Relaxed structures: Cd in Pt

A learned potential found and relaxed each structure, and DFT relaxed its atoms further wherever its forces called for that.

Bulk Pt with one Cd atom (CdPt107), relaxed in r2SCAN:
108
Lattice="11.8194 0 0 0 11.8194 0 0 0 11.8194" pbc="T T T"
Cd 0.001 0.003 0.006
Pt 3.942 0.003 0.006
Pt 7.88 0.003 0.006
Pt 1.982 1.983 0.006
Pt 5.911 1.976 0.006
Pt 9.84 1.983 0.006
Pt 0.001 3.943 0.006
Pt 3.959 3.96 0.006
Pt 7.863 3.96 0.006
Pt 1.975 5.912 0.006
Pt 5.911 5.912 0.006
Pt 9.847 5.912 0.006
Pt 0.001 7.881 0.006
Pt 3.959 7.864 0.006
Pt 7.863 7.864 0.006
Pt 1.982 9.841 0.006
Pt 5.911 9.849 0.006
Pt 9.84 9.841 0.006
Pt 1.982 0.003 1.986
Pt 5.911 0.003 1.979
Pt 9.84 0.003 1.986
Pt 0.001 1.983 1.986
Pt 3.939 1.97 1.974
Pt 7.882 1.97 1.974
Pt 1.969 3.941 1.974
Pt 5.911 3.941 1.982
Pt 9.853 3.941 1.974
Pt 0.001 5.912 1.979
Pt 3.94 5.912 1.982
Pt 7.882 5.912 1.982
Pt 1.969 7.884 1.974
Pt 5.911 7.883 1.982
Pt 9.853 7.884 1.974
Pt 0.001 9.841 1.986
Pt 3.939 9.854 1.974
Pt 7.882 9.854 1.974
Pt 0.001 0.003 3.947
Pt 1.969 1.97 3.944
Pt 5.911 1.979 3.945
Pt 9.853 1.97 3.944
Pt 3.938 3.94 3.943
Pt 7.883 3.94 3.943
Pt 1.977 5.912 3.945
Pt 5.911 5.912 3.947
Pt 9.844 5.912 3.945
Pt 3.938 7.885 3.943
Pt 7.883 7.885 3.943
Pt 5.911 9.846 3.945
Pt 1.969 9.854 3.944
Pt 9.853 9.854 3.944
Pt 3.959 0.003 3.964
Pt 7.863 0.003 3.964
Pt 0.001 3.96 3.964
Pt 0.001 7.864 3.964
Pt 1.975 0.003 5.915
Pt 5.911 0.003 5.915
Pt 9.847 0.003 5.915
Pt 0.001 1.976 5.915
Pt 3.94 1.979 5.915
Pt 7.882 1.979 5.915
Pt 1.977 3.941 5.915
Pt 5.911 3.944 5.915
Pt 9.844 3.941 5.915
Pt 0.001 5.912 5.915
Pt 3.943 5.912 5.915
Pt 7.879 5.912 5.915
Pt 1.977 7.883 5.915
Pt 5.911 7.88 5.915
Pt 9.844 7.883 5.915
Pt 0.001 9.849 5.915
Pt 3.94 9.846 5.915
Pt 7.882 9.846 5.915
Pt 0.001 0.003 7.884
Pt 3.959 0.003 7.867
Pt 7.863 0.003 7.867
Pt 1.969 1.97 7.887
Pt 5.911 1.979 7.886
Pt 9.853 1.97 7.887
Pt 3.938 3.94 7.888
Pt 7.883 3.94 7.888
Pt 0.001 3.96 7.867
Pt 1.977 5.912 7.886
Pt 5.911 5.912 7.883
Pt 9.844 5.912 7.886
Pt 0.001 7.864 7.867
Pt 3.938 7.885 7.888
Pt 7.883 7.885 7.888
Pt 5.911 9.846 7.886
Pt 1.969 9.854 7.887
Pt 9.853 9.854 7.887
Pt 1.982 0.003 9.845
Pt 9.84 0.003 9.845
Pt 0.001 1.983 9.845
Pt 5.911 3.941 9.849
Pt 3.94 5.912 9.849
Pt 7.882 5.912 9.849
Pt 5.911 7.883 9.849
Pt 0.001 9.841 9.845
Pt 5.911 0.003 9.852
Pt 3.939 1.97 9.857
Pt 7.882 1.97 9.857
Pt 1.969 3.941 9.857
Pt 9.853 3.941 9.857
Pt 0.001 5.912 9.852
Pt 1.969 7.884 9.857
Pt 9.853 7.884 9.857
Pt 3.939 9.854 9.857
Pt 7.882 9.854 9.857

A periodic bicrystal of Pt with high-angle grain boundaries, with one Cd atom (CdPt87), relaxed in r2SCAN:
88
Lattice="7.8796 0 0 0 8.8097 0 1.9699 1.3214 20.1639" pbc="T T T"
Pt 2.451 3.396 -0.002
Pt 6.391 3.396 0.008
Pt 2.451 0.785 0.829
Pt 6.39 0.762 0.868
Pt 0.474 5.169 0.88
Pt 4.427 5.169 0.88
Pt 0.476 2.594 1.771
Pt 4.425 2.595 1.772
Pt 2.451 7.018 1.754
Pt 6.39 7.001 1.797
Pt 0.489 8.747 2.718
Pt 4.412 8.747 2.718
Pt 2.45 4.292 2.76
Pt 6.39 4.373 2.782
Pt 2.451 1.665 3.38
Pt 6.391 1.691 3.376
Pt 0.535 6.089 3.381
Pt 4.366 6.089 3.381
Pt 0.463 3.477 4.621
Pt 4.436 3.477 4.621
Pt 2.45 7.911 4.627
Cd 6.389 7.868 4.623
Pt 2.448 1.741 5.862
Pt 6.388 1.765 5.861
Pt 4.357 6.164 5.874
Pt 8.421 6.164 5.874
Pt 2.449 4.372 6.472
Pt 6.388 4.456 6.452
Pt 4.41 8.831 6.518
Pt 8.366 8.831 6.517
Pt 6.389 7.094 7.441
Pt 4.424 2.688 7.462
Pt 8.352 2.688 7.462
Pt 2.448 7.11 7.495
Pt 2.448 0.89 8.408
Pt 6.388 0.867 8.371
Pt 4.427 5.272 8.367
Pt 8.349 5.272 8.366
Pt 2.448 3.51 9.224
Pt 6.388 3.505 9.215
Pt 4.424 7.905 9.234
Pt 8.352 7.905 9.234
Pt 4.427 1.731 10.119
Pt 8.349 1.731 10.118
Pt 2.448 6.128 10.111
Pt 6.388 6.129 10.115
Pt 4.42 4.36 10.997
Pt 8.355 4.36 10.996
Pt 2.448 8.761 11.006
Pt 6.388 8.76 11.005
Pt 2.448 2.593 11.844
Pt 6.388 2.593 11.847
Pt 4.421 6.995 11.853
Pt 8.355 6.994 11.853
Pt 2.448 5.164 12.743
Pt 4.418 9.566 12.748
Pt 8.357 9.565 12.747
Pt 6.388 5.16 12.751
Pt 4.416 3.409 13.753
Pt 8.36 3.411 13.751
Pt 2.45 7.814 13.755
Pt 6.386 7.814 13.764
Pt 2.446 1.661 14.342
Pt 6.39 1.663 14.345
Pt 4.416 6.062 14.35
Pt 8.36 6.066 14.349
Pt 2.449 4.499 15.568
Pt 6.389 4.494 15.564
Pt 4.419 8.913 15.57
Pt 8.358 8.902 15.562
Pt 2.454 2.021 16.797
Pt 6.388 2.02 16.799
Pt 4.42 6.431 16.803
Pt 8.361 6.423 16.802
Pt 4.421 3.778 17.412
Pt 8.359 3.774 17.414
Pt 2.447 8.178 17.409
Pt 6.393 8.177 17.41
Pt 2.451 5.507 18.398
Pt 6.39 5.507 18.397
Pt 4.42 9.905 18.388
Pt 8.361 9.903 18.388
Pt 2.439 2.938 19.296
Pt 6.403 2.938 19.297
Pt 4.421 7.334 19.31
Pt 8.36 7.336 19.304
Pt 2.447 9.114 20.158
Pt 6.394 9.114 20.158

A periodic bicrystal of Pt with high-angle grain boundaries, with one Cd atom (CdPt87), relaxed in r2SCAN:
88
Lattice="7.8796 0 0 0 8.8097 0 1.9699 1.3214 20.1639" pbc="T T T"
Pt 2.449 3.223 0.028
Pt 6.394 3.223 0.028
Pt 0.482 7.634 0.023
Pt 4.421 7.63 0.022
Pt 2.45 0.603 0.898
Pt 6.393 0.603 0.898
Pt 0.482 5 0.886
Pt 4.421 4.994 0.87
Pt 0.481 2.409 1.813
Pt 4.421 2.422 1.817
Pt 2.448 6.826 1.779
Pt 6.394 6.825 1.779
Pt 2.424 4.139 2.765
Pt 6.419 4.139 2.764
Pt 0.48 8.543 2.789
Pt 4.421 8.555 2.761
Pt 2.443 1.452 3.439
Pt 6.399 1.453 3.44
Pt 0.482 5.885 3.415
Pt 4.421 5.875 3.379
Pt 4.421 3.456 4.528
Pt 2.505 7.683 4.549
Pt 0.479 3.368 4.633
Pt 6.333 7.685 4.551
Pt 2.562 2.046 5.87
Pt 6.276 2.044 5.871
Pt 4.418 6.271 5.867
Pt 8.357 6.274 5.876
Cd 8.36 9.045 6.039
Pt 4.417 8.977 6.373
Pt 2.451 4.607 6.562
Pt 6.384 4.606 6.562
Pt 2.449 7.261 7.423
Pt 6.386 7.262 7.423
Pt 8.358 2.811 7.458
Pt 4.418 2.821 7.572
Pt 2.439 0.998 8.319
Pt 6.396 0.998 8.32
Pt 4.418 5.404 8.413
Pt 8.357 5.434 8.393
Pt 8.357 8.093 9.134
Pt 4.418 8.077 9.171
Pt 2.426 3.637 9.262
Pt 6.408 3.637 9.262
Pt 8.357 1.876 10.093
Pt 2.441 6.309 10.086
Pt 6.394 6.309 10.086
Pt 4.417 1.881 10.154
Pt 4.417 4.509 11.019
Pt 8.357 4.516 11.014
Pt 2.438 8.925 10.961
Pt 6.396 8.925 10.961
Pt 4.417 7.146 11.813
Pt 8.357 7.15 11.823
Pt 2.433 2.732 11.874
Pt 6.401 2.733 11.876
Pt 8.356 0.903 12.748
Pt 2.444 5.317 12.748
Pt 6.391 5.317 12.749
Pt 4.418 0.902 12.753
Pt 2.446 7.982 13.715
Pt 6.388 7.982 13.717
Pt 4.418 3.575 13.76
Pt 8.357 3.576 13.767
Pt 4.416 6.242 14.326
Pt 8.357 6.25 14.338
Pt 2.445 1.81 14.357
Pt 6.389 1.811 14.359
Pt 2.449 4.477 15.578
Pt 6.389 4.482 15.582
Pt 4.418 8.877 15.576
Pt 8.36 8.883 15.587
Pt 2.452 1.849 16.826
Pt 6.392 1.85 16.83
Pt 4.423 6.244 16.802
Pt 8.361 6.242 16.809
Pt 4.42 3.599 17.431
Pt 8.361 3.599 17.436
Pt 2.452 8.003 17.417
Pt 6.39 8.005 17.422
Pt 2.453 5.339 18.417
Pt 6.389 5.341 18.419
Pt 4.421 9.747 18.427
Pt 8.362 9.747 18.428
Pt 2.452 2.774 19.328
Pt 6.391 2.775 19.335
Pt 4.415 7.174 19.308
Pt 8.367 7.173 19.31

A periodic bicrystal of Pt with high-angle grain boundaries, with one Cd atom (CdPt87), relaxed in r2SCAN:
88
Lattice="7.8796 0 0 0 8.8097 0 1.9699 1.3214 20.1639" pbc="T T T"
Pt 2.452 3.137 -0.001
Pt 0.462 7.566 0.072
Pt 4.44 7.566 0.072
Pt 2.451 0.531 0.941
Pt 6.391 0.538 0.885
Pt 0.474 4.916 0.882
Pt 4.429 4.916 0.883
Pt 0.478 2.354 1.775
Pt 4.424 2.354 1.777
Pt 2.451 6.769 1.824
Pt 6.391 6.78 1.828
Pt 2.452 4.089 2.752
Pt 6.389 4.096 2.768
Pt 0.474 8.508 2.812
Pt 4.428 8.513 2.811
Pt 2.449 1.461 3.424
Pt 6.393 1.467 3.401
Pt 0.481 5.842 3.4
Pt 4.421 5.849 3.401
Pt 0.484 3.404 4.61
Pt 4.415 3.414 4.614
Pt 2.452 7.813 4.628
Pt 6.387 7.858 4.654
Pt 4.425 6.335 5.85
Pt 8.351 6.339 5.845
Pt 2.452 1.941 5.867
Pt 6.385 1.928 5.853
Pt 2.446 4.6 6.43
Pt 6.39 4.591 6.426
Pt 8.363 9.003 6.447
Pt 4.413 9 6.452
Pt 4.421 2.865 7.457
Pt 8.355 2.862 7.453
Pt 2.448 7.258 7.453
Pt 6.388 7.261 7.46
Pt 2.448 1.032 8.362
Pt 6.387 1.037 8.361
Pt 4.418 5.442 8.357
Pt 8.357 5.44 8.351
Pt 2.448 3.689 9.203
Pt 6.387 3.689 9.204
Pt 4.418 8.091 9.209
Pt 8.357 8.093 9.206
Pt 4.417 1.925 10.098
Pt 8.357 1.929 10.091
Pt 2.44 6.333 10.093
Pt 6.395 6.332 10.094
Pt 4.417 4.566 10.98
Pt 8.357 4.561 10.983
Pt 2.445 8.974 10.988
Pt 6.39 8.974 10.988
Pt 2.446 2.799 11.835
Pt 6.388 2.799 11.836
Pt 4.417 7.213 11.819
Pt 8.357 7.206 11.84
Pt 2.443 5.393 12.74
Pt 6.392 5.393 12.74
Pt 4.418 0.989 12.768
Pt 8.357 1.003 12.753
Pt 4.417 3.68 13.713
Pt 2.42 8.099 13.725
Pt 6.415 8.099 13.726
Pt 8.358 3.698 13.756
Pt 4.417 6.374 14.314
Pt 2.435 1.971 14.358
Pt 6.4 1.972 14.359
Pt 8.357 6.356 14.356
Pt 2.526 4.605 15.531
Pt 6.313 4.607 15.53
Pt 4.418 8.816 15.53
Pt 8.359 8.984 15.601
Pt 2.565 1.642 16.816
Pt 6.276 1.639 16.816
Pt 4.421 6.182 16.816
Pt 8.362 6.191 16.826
Cd 8.359 3.437 17.106
Pt 4.421 3.507 17.384
Pt 2.451 7.885 17.504
Pt 6.392 7.883 17.505
Pt 2.453 5.246 18.404
Pt 6.39 5.246 18.404
Pt 8.361 9.677 18.429
Pt 4.421 9.67 18.53
Pt 2.449 2.696 19.287
Pt 6.392 2.696 19.287
Pt 8.361 7.075 19.345
Pt 4.422 7.109 19.363
Pt 8.361 4.435 20.128

A periodic bicrystal of Pt with high-angle grain boundaries, with one Cd atom (CdPt95), relaxed in r2SCAN:
96
Lattice="8.3576 0 0 0 8.3576 0 0 -0.8358 21.7002" pbc="T T T"
Pt 0.69 1.095 0.426
Pt 3.472 1.095 0.426
Pt 6.26 1.088 0.434
Pt 2.081 3.431 0.987
Pt 4.867 3.418 0.965
Pt 7.653 3.418 0.965
Pt 0.69 5.845 1.587
Pt 3.472 5.845 1.587
Pt 6.26 5.837 1.558
Pt 2.081 8.133 2.412
Pt 4.874 8.137 2.425
Pt 7.646 8.137 2.425
Pt 0.694 2.026 3.092
Pt 3.468 2.026 3.092
Pt 6.26 2.046 3.115
Pt 2.081 4.398 3.546
Pt 4.838 4.372 3.483
Pt 7.682 4.372 3.483
Pt 6.26 6.524 4.177
Pt 0.682 6.679 4.224
Pt 3.48 6.679 4.224
Pt 2.081 2.575 5.403
Pt 4.817 2.673 5.403
Pt 7.703 2.673 5.403
Cd 6.26 0.354 5.697
Pt 0.692 0.267 6.016
Pt 3.471 0.267 6.016
Pt 2.081 6.287 6.547
Pt 4.865 6.312 6.534
Pt 7.655 6.312 6.534
Pt 6.26 4.054 7.191
Pt 0.703 4.018 7.258
Pt 3.459 4.018 7.258
Pt 4.881 1.702 7.948
Pt 7.639 1.702 7.948
Pt 2.081 1.69 7.992
Pt 6.26 7.732 8.523
Pt 0.684 7.713 8.598
Pt 3.478 7.713 8.598
Pt 2.081 5.38 9.203
Pt 4.875 5.397 9.181
Pt 7.644 5.397 9.181
Pt 0.691 3.08 9.935
Pt 3.472 3.08 9.935
Pt 6.26 3.086 9.888
Pt 2.081 0.759 10.593
Pt 4.875 0.761 10.557
Pt 7.645 0.761 10.557
Pt 0.686 6.775 11.171
Pt 3.476 6.775 11.171
Pt 6.26 6.775 11.169
Pt 4.872 4.459 11.835
Pt 7.648 4.459 11.835
Pt 2.081 4.461 11.86
Pt 0.685 2.159 12.571
Pt 3.477 2.159 12.571
Pt 6.26 2.161 12.553
Pt 4.868 -0.17 13.138
Pt 7.652 -0.17 13.138
Pt 2.081 -0.173 13.15
Pt 0.685 5.827 13.778
Pt 3.477 5.827 13.778
Pt 6.26 5.826 13.776
Pt 4.867 3.501 14.546
Pt 7.653 3.501 14.546
Pt 2.081 3.504 14.556
Pt 0.688 1.241 15.217
Pt 3.474 1.241 15.217
Pt 6.26 1.238 15.208
Pt 2.081 7.262 15.735
Pt 4.867 7.261 15.731
Pt 7.653 7.261 15.731
Pt 0.688 4.957 16.366
Pt 3.474 4.957 16.366
Pt 6.26 4.954 16.356
Pt 2.081 0.797 17.538
Pt 4.868 0.798 17.531
Pt 7.651 0.798 17.531
Pt 0.689 3.081 18.179
Pt 3.473 3.081 18.179
Pt 6.26 3.083 18.171
Pt 2.081 5.417 18.674
Pt 4.868 5.417 18.669
Pt 7.652 5.417 18.669
Pt 0.687 -0.676 19.336
Pt 3.475 -0.676 19.336
Pt 6.26 -0.676 19.335
Pt 2.081 1.631 20.143
Pt 4.869 1.626 20.137
Pt 7.651 1.626 20.137
Pt 0.689 4.037 20.747
Pt 3.473 4.037 20.747
Pt 6.26 4.035 20.735
Pt 2.081 6.38 21.321
Pt 4.865 6.381 21.32
Pt 7.655 6.381 21.32

A periodic bicrystal of Pt with high-angle grain boundaries, with one Cd atom (CdPt95), relaxed in r2SCAN:
96
Lattice="8.3576 0 0 0 8.3576 0 0 -0.8358 21.7002" pbc="T T T"
Pt 6.26 1.129 0.409
Pt 0.699 1.155 0.437
Pt 3.463 1.155 0.437
Pt 2.081 3.491 0.998
Pt 4.866 3.477 0.986
Pt 7.654 3.477 0.986
Pt 0.685 5.866 1.601
Pt 3.477 5.866 1.601
Pt 6.26 5.864 1.602
Pt 2.081 8.159 2.403
Pt 4.873 8.162 2.392
Pt 7.647 8.162 2.392
Pt 6.26 2.085 3.043
Pt 0.697 2.05 3.091
Pt 3.465 2.05 3.091
Pt 2.081 4.416 3.565
Pt 4.861 4.417 3.552
Pt 7.659 4.417 3.552
Pt 0.683 6.706 4.213
Pt 3.479 6.706 4.213
Pt 6.26 6.714 4.229
Pt 4.876 2.549 5.372
Pt 7.644 2.549 5.372
Pt 2.081 2.557 5.385
Pt 0.689 0.249 6.013
Pt 3.473 0.249 6.013
Pt 6.26 0.247 6.025
Pt 2.081 6.269 6.525
Pt 4.866 6.269 6.533
Pt 7.654 6.269 6.533
Pt 0.688 4.006 7.188
Pt 3.474 4.006 7.188
Pt 6.26 4.008 7.187
Pt 2.081 1.687 7.973
Pt 4.867 1.69 7.97
Pt 7.653 1.69 7.97
Pt 0.689 7.689 8.602
Pt 3.474 7.689 8.602
Pt 6.26 7.69 8.608
Pt 2.081 5.353 9.168
Pt 4.866 5.352 9.167
Pt 7.653 5.352 9.167
Pt 0.688 3.062 9.905
Pt 3.474 3.062 9.905
Pt 6.26 3.062 9.905
Pt 2.081 0.748 10.581
Pt 4.867 0.751 10.581
Pt 7.653 0.751 10.581
Pt 0.688 6.75 11.157
Pt 3.475 6.75 11.157
Pt 6.26 6.751 11.157
Pt 2.081 4.437 11.83
Pt 4.867 4.436 11.83
Pt 7.653 4.436 11.83
Pt 0.688 2.145 12.568
Pt 3.474 2.145 12.568
Pt 6.26 2.147 12.571
Pt 2.081 -0.19 13.138
Pt 4.866 -0.189 13.136
Pt 7.654 -0.189 13.136
Pt 0.688 5.811 13.765
Pt 3.474 5.811 13.765
Pt 6.26 5.814 13.76
Pt 2.081 3.49 14.539
Pt 4.869 3.492 14.548
Pt 7.651 3.492 14.548
Pt 0.687 1.231 15.212
Pt 3.475 1.231 15.212
Pt 6.26 1.23 15.213
Pt 2.081 7.255 15.729
Pt 4.863 7.256 15.726
Pt 7.657 7.256 15.726
Pt 6.26 4.978 16.35
Pt 0.694 4.942 16.352
Pt 3.468 4.942 16.352
Pt 2.081 0.805 17.53
Pt 4.859 0.797 17.532
Pt 7.661 0.797 17.532
Pt 6.26 3.081 18.115
Pt 0.676 3.093 18.189
Pt 3.486 3.093 18.189
Pt 4.858 5.472 18.645
Pt 7.662 5.472 18.645
Pt 2.081 5.407 18.683
Pt 0.704 -0.666 19.343
Pt 3.458 -0.666 19.343
Pt 6.26 -0.652 19.345
Pt 4.859 1.634 20.14
Pt 7.661 1.634 20.14
Pt 2.081 1.664 20.142
Cd 6.26 4.046 20.676
Pt 0.683 4.061 20.753
Pt 3.479 4.061 20.753
Pt 2.081 6.401 21.337
Pt 4.864 6.404 21.321
Pt 7.656 6.404 21.321

A periodic bicrystal of Pt with high-angle grain boundaries, with one Cd atom (CdPt95), relaxed in r2SCAN:
96
Lattice="8.3576 0 0 0 8.3576 0 0 -0.8358 21.7002" pbc="T T T"
Pt 0.688 1.12 0.406
Pt 3.474 1.12 0.406
Pt 6.26 1.12 0.406
Pt 2.083 3.451 0.987
Pt 4.867 3.452 0.986
Pt 7.651 3.451 0.987
Pt 0.688 5.854 1.607
Pt 3.475 5.854 1.604
Pt 6.259 5.854 1.604
Pt 2.082 8.172 2.393
Pt 4.867 8.174 2.394
Pt 7.652 8.172 2.393
Pt 0.688 2.078 3.061
Pt 3.474 2.079 3.062
Pt 6.26 2.079 3.062
Pt 2.081 4.415 3.563
Pt 4.867 4.413 3.564
Pt 7.653 4.415 3.563
Pt 0.688 6.708 4.197
Pt 3.475 6.708 4.199
Pt 6.259 6.708 4.199
Pt 2.083 2.538 5.373
Pt 4.867 2.539 5.377
Pt 7.651 2.538 5.373
Pt 0.688 0.241 6
Pt 3.473 0.24 6.008
Pt 6.261 0.24 6.008
Pt 2.082 6.263 6.514
Pt 4.867 6.264 6.515
Pt 7.652 6.263 6.514
Pt 0.688 4.003 7.179
Pt 3.475 4.002 7.187
Pt 6.259 4.002 7.187
Pt 2.082 1.686 7.965
Pt 4.867 1.685 7.976
Pt 7.652 1.686 7.965
Pt 0.688 7.677 8.578
Pt 3.476 7.682 8.596
Pt 6.258 7.682 8.596
Pt 2.083 5.35 9.161
Pt 4.867 5.349 9.164
Pt 7.651 5.35 9.161
Pt 0.688 3.069 9.899
Pt 3.478 3.068 9.917
Pt 6.256 3.068 9.917
Pt 2.073 0.747 10.55
Pt 7.661 0.747 10.55
Pt 4.867 0.754 10.579
Pt 0.688 6.755 11.143
Pt 3.477 6.744 11.156
Pt 6.257 6.744 11.156
Pt 2.084 4.447 11.835
Pt 7.65 4.447 11.835
Pt 4.867 4.429 11.88
Pt 0.688 2.182 12.567
Pt 3.474 2.158 12.568
Pt 6.26 2.158 12.568
Pt 2.068 -0.154 13.107
Pt 4.867 -0.184 13.118
Pt 7.666 -0.154 13.107
Pt 0.688 5.817 13.749
Pt 3.471 5.831 13.769
Pt 6.263 5.831 13.769
Pt 2.098 3.524 14.56
Pt 7.636 3.524 14.56
Cd 4.867 3.479 14.699
Pt 3.446 1.186 15.184
Pt 6.288 1.186 15.184
Pt 0.688 1.281 15.21
Pt 2.043 7.259 15.695
Pt 4.867 7.278 15.709
Pt 7.691 7.259 15.695
Pt 0.688 4.971 16.378
Pt 3.451 5.077 16.417
Pt 6.283 5.077 16.417
Pt 2.082 0.789 17.519
Pt 4.867 0.805 17.517
Pt 7.651 0.789 17.519
Pt 0.688 3.081 18.169
Pt 3.479 3.097 18.15
Pt 6.255 3.097 18.15
Pt 2.069 5.404 18.725
Pt 4.867 5.422 18.707
Pt 7.665 5.404 18.725
Pt 0.688 -0.665 19.345
Pt 3.473 -0.666 19.338
Pt 6.261 -0.666 19.338
Pt 2.085 1.646 20.124
Pt 4.867 1.65 20.124
Pt 7.649 1.646 20.124
Pt 0.688 4.031 20.77
Pt 3.476 4.038 20.757
Pt 6.258 4.038 20.757
Pt 2.082 6.387 21.339
Pt 4.867 6.389 21.336
Pt 7.652 6.387 21.339

A periodic bicrystal of Pt with high-angle grain boundaries, with one Cd atom (CdPt99), relaxed in r2SCAN:
100
Lattice="8.3576 -2.7859 0 2.7859 8.3576 0 0 0 20.2547" pbc="T T T"
Pt 8.362 -2.769 0.005
Pt 2.761 0.001 0.001
Pt 5.565 0.036 0.01
Pt 8.378 -0.012 0.001
Pt 2.809 2.814 0.01
Pt 5.576 2.803 0.022
Pt 8.343 2.792 0.01
Pt 2.774 5.617 0.001
Pt 5.587 5.57 0.01
Pt 8.39 5.605 0.001
Pt 4.183 -1.376 1.917
Pt 9.755 1.41 1.917
Pt 7.017 -1.387 1.992
Pt 1.386 1.361 1.992
Pt 6.923 1.399 1.982
Pt 4.172 1.456 1.982
Pt 6.98 4.15 1.982
Pt 4.229 4.207 1.982
Pt 9.766 4.244 1.992
Pt 4.134 6.993 1.992
Pt 5.586 -0.08 3.899
Pt 2.857 0.069 3.906
Pt 8.309 0.084 3.906
Pt 2.693 2.793 3.899
Pt 8.458 2.813 3.899
Pt 2.842 5.521 3.906
Pt 8.294 5.536 3.906
Pt 5.566 5.685 3.899
Cd 5.576 2.803 4.155
Pt 8.362 -2.769 4.259
Pt 4.183 -1.376 5.916
Pt 9.755 1.41 5.916
Pt 8.033 -0.859 6.271
Pt 1.914 0.346 6.271
Pt 5.882 0.896 6.268
Pt 3.669 2.496 6.268
Pt 7.483 3.109 6.268
Pt 5.269 4.71 6.268
Pt 9.237 5.26 6.271
Pt 3.119 6.464 6.271
Pt 8.362 -2.769 8.244
Pt 6.087 -1.085 8.182
Pt 3.874 0.54 8.164
Pt 7.839 1.101 8.164
Pt 1.688 2.291 8.182
Pt 5.576 2.803 8.239
Pt 9.464 3.314 8.182
Pt 3.313 4.504 8.164
Pt 7.277 5.066 8.164
Pt 5.064 6.691 8.182
Pt 5.828 0.842 10.146
Pt 3.615 2.551 10.146
Pt 7.537 3.055 10.146
Pt 5.324 4.764 10.146
Pt 4.183 -1.376 10.15
Pt 8.091 -0.808 10.152
Pt 1.965 0.287 10.152
Pt 9.755 1.41 10.15
Pt 9.186 5.318 10.152
Pt 3.06 6.413 10.152
Pt 5.576 2.803 12.049
Pt 8.362 -2.769 12.054
Pt 6.089 -1.069 12.125
Pt 3.874 0.535 12.128
Pt 7.844 1.101 12.128
Pt 1.704 2.289 12.125
Pt 9.448 3.316 12.125
Pt 3.308 4.505 12.128
Pt 7.278 5.07 12.128
Pt 5.062 6.675 12.125
Pt 8.038 -0.859 14.026
Pt 1.914 0.341 14.026
Pt 5.896 0.894 14.025
Pt 3.667 2.483 14.025
Pt 7.484 3.123 14.025
Pt 5.256 4.711 14.025
Pt 9.237 5.264 14.026
Pt 3.114 6.464 14.026
Pt 4.183 -1.376 14.374
Pt 9.755 1.41 14.374
Pt 8.362 -2.769 16.032
Pt 5.576 2.803 16.04
Pt 2.85 0.024 16.385
Pt 5.586 -0.038 16.386
Pt 8.355 0.077 16.385
Pt 2.735 2.793 16.386
Pt 8.417 2.813 16.386
Pt 2.797 5.529 16.385
Pt 5.566 5.644 16.386
Pt 8.302 5.582 16.385
Pt 7.025 -1.373 18.278
Pt 1.4 1.354 18.278
Pt 6.916 1.412 18.289
Pt 4.185 1.463 18.289
Pt 6.966 4.143 18.289
Pt 4.236 4.193 18.289
Pt 9.751 4.252 18.278
Pt 4.127 6.978 18.278
Pt 4.183 -1.376 18.359
Pt 9.755 1.41 18.359

A periodic bicrystal of Pt with high-angle grain boundaries, with one Cd atom (CdPt99), relaxed in r2SCAN:
100
Lattice="8.3576 -2.7859 0 2.7859 8.3576 0 0 0 20.2547" pbc="T T T"
Pt 8.335 -2.778 0.01
Pt 2.75 0.009 0.012
Pt 5.557 0.033 0.023
Pt 8.357 -0.011 0.005
Pt 2.798 2.807 0.008
Pt 5.567 2.801 0.012
Pt 8.325 2.784 0.005
Pt 2.76 5.606 0.01
Pt 5.562 5.569 0.007
Pt 8.348 5.588 0.002
Pt 4.142 -1.364 1.919
Pt 9.739 1.376 1.921
Pt 1.388 1.362 1.99
Pt 6.918 1.413 1.996
Pt 4.198 1.467 1.993
Pt 4.217 4.198 1.99
Pt 6.951 4.173 1.99
Pt 9.713 4.209 1.99
Pt 4.081 6.99 1.995
Cd 6.986 -1.414 2.052
Pt 2.815 0.031 3.882
Pt 5.523 -0.005 3.909
Pt 8.362 0.101 3.92
Pt 2.732 2.794 3.903
Pt 8.407 2.803 3.895
Pt 2.782 5.53 3.899
Pt 8.257 5.554 3.926
Pt 5.532 5.653 3.897
Pt 5.582 2.813 4.247
Pt 0.01 0.012 4.271
Pt 4.185 -1.365 5.911
Pt 1.437 4.219 5.95
Pt 8.068 -0.851 6.267
Pt 1.931 0.34 6.266
Pt 5.939 0.902 6.267
Pt 3.688 2.484 6.261
Pt 7.506 3.137 6.263
Pt 5.271 4.718 6.267
Pt 9.252 5.283 6.269
Pt 3.124 6.461 6.269
Pt 6.111 -1.062 8.162
Pt 0.022 0.019 8.241
Pt 3.896 0.532 8.157
Pt 7.875 1.104 8.169
Pt 1.73 2.286 8.168
Pt 5.596 2.803 8.239
Pt 9.464 3.325 8.17
Pt 3.328 4.506 8.176
Pt 7.294 5.078 8.166
Pt 5.076 6.676 8.167
Pt 4.2 -1.373 10.142
Pt 8.12 -0.809 10.145
Pt 1.982 0.276 10.144
Pt 5.853 0.84 10.141
Pt 3.635 2.541 10.145
Pt 7.554 3.061 10.145
Pt 1.416 4.194 10.148
Pt 5.334 4.763 10.144
Pt 9.202 5.332 10.143
Pt 3.064 6.416 10.149
Pt 0.015 0.016 12.048
Pt 5.591 2.798 12.046
Pt 6.104 -1.067 12.124
Pt 3.889 0.53 12.123
Pt 7.86 1.096 12.123
Pt 1.723 2.286 12.124
Pt 9.457 3.316 12.127
Pt 3.319 4.506 12.124
Pt 7.293 5.073 12.119
Pt 5.076 6.673 12.121
Pt 8.05 -0.862 14.024
Pt 1.924 0.34 14.021
Pt 5.909 0.888 14.027
Pt 3.678 2.479 14.02
Pt 7.49 3.124 14.019
Pt 5.268 4.71 14.015
Pt 9.244 5.268 14.025
Pt 3.127 6.469 14.021
Pt 4.19 -1.377 14.372
Pt 9.754 1.408 14.368
Pt 8.359 -2.767 16.037
Pt 5.57 2.799 16.029
Pt 2.837 0.027 16.387
Pt 5.574 -0.041 16.391
Pt 8.337 0.073 16.39
Pt 2.714 2.792 16.371
Pt 8.413 2.807 16.38
Pt 2.785 5.533 16.37
Pt 5.554 5.65 16.373
Pt 8.296 5.579 16.386
Pt 7.001 -1.384 18.298
Pt 1.378 1.356 18.291
Pt 6.908 1.397 18.295
Pt 4.165 1.472 18.273
Pt 6.939 4.127 18.262
Pt 1.404 4.207 18.345
Pt 4.22 4.193 18.276
Pt 9.739 4.247 18.285
Pt 4.124 6.97 18.272
Pt 4.17 -1.373 18.363
